Relaxed surfaces of GdBi (Fm-3m)

Miller indices refer to the conventional cell with roughly a = 6.4 Å. A slab's termination, or an adsorbate's site, needn't be the most stable one. Unless it was free, the lattice is the bulk crystal's, which may come from another functional.

A (100) slab (8 Bi and 8 Gd atoms), relaxed in r2SCAN:
16
Lattice="4.509 0 0 0 9.0319 0 0 0 24.9524" pbc="T T F"
Bi 2.255 2.254 7.571
Bi 2.255 6.769 7.571
Gd 0 4.511 7.833
Gd 0 9.027 7.833
Gd 2.255 2.252 10.829
Gd 2.255 6.768 10.829
Bi 0 4.51 10.936
Bi 0 9.026 10.936
Bi 2.255 2.243 14.016
Bi 2.255 6.759 14.016
Gd 0 4.501 14.124
Gd 0 9.017 14.124
Gd 2.255 2.242 17.119
Gd 2.255 6.758 17.119
Bi 0 4.5 17.382
Bi 0 9.016 17.382

A (310) slab (22 Bi and 22 Gd atoms), relaxed in r2SCAN:
44
Lattice="10.0949 0 0 -0.0248 12.7632 0 0 0 25.4655" pbc="T T F"
Bi 0.093 3.191 7.525
Bi 0.081 9.573 7.525
Gd 0.249 0.001 7.857
Gd 0.237 6.382 7.857
Bi 3.14 0.001 8.655
Bi 3.128 6.383 8.655
Gd 2.955 3.192 8.915
Gd 2.943 9.574 8.915
Bi 6.02 3.19 9.608
Bi 6.008 9.572 9.608
Gd 5.986 0.001 9.825
Gd 5.974 6.382 9.825
Gd 9.055 3.192 10.531
Gd 9.043 9.573 10.531
Bi 9.065 0.001 10.672
Bi 9.053 6.383 10.672
Gd 2.001 0.002 11.74
Gd 1.989 6.384 11.74
Bi 1.952 3.193 11.846
Bi 1.939 9.575 11.846
Bi 5.041 0.005 12.733
Gd 5.035 3.196 12.733
Bi 5.029 6.386 12.733
Gd 5.023 9.577 12.733
Bi 8.118 3.198 13.62
Bi 8.106 9.58 13.62
Gd 8.081 0.008 13.726
Gd 8.069 6.389 13.726
Bi 1.017 0.008 14.793
Bi 1.005 6.39 14.793
Gd 1.015 3.2 14.934
Gd 1.003 9.581 14.934
Gd 4.097 0.009 15.641
Gd 4.084 6.391 15.641
Bi 4.05 3.201 15.858
Bi 4.037 9.583 15.858
Gd 7.115 3.199 16.551
Gd 7.102 9.581 16.551
Bi 6.942 0.009 16.81
Bi 6.93 6.39 16.81
Gd 9.834 0.009 17.609
Gd 9.821 6.391 17.609
Bi 9.977 3.2 17.94
Bi 9.965 9.582 17.94
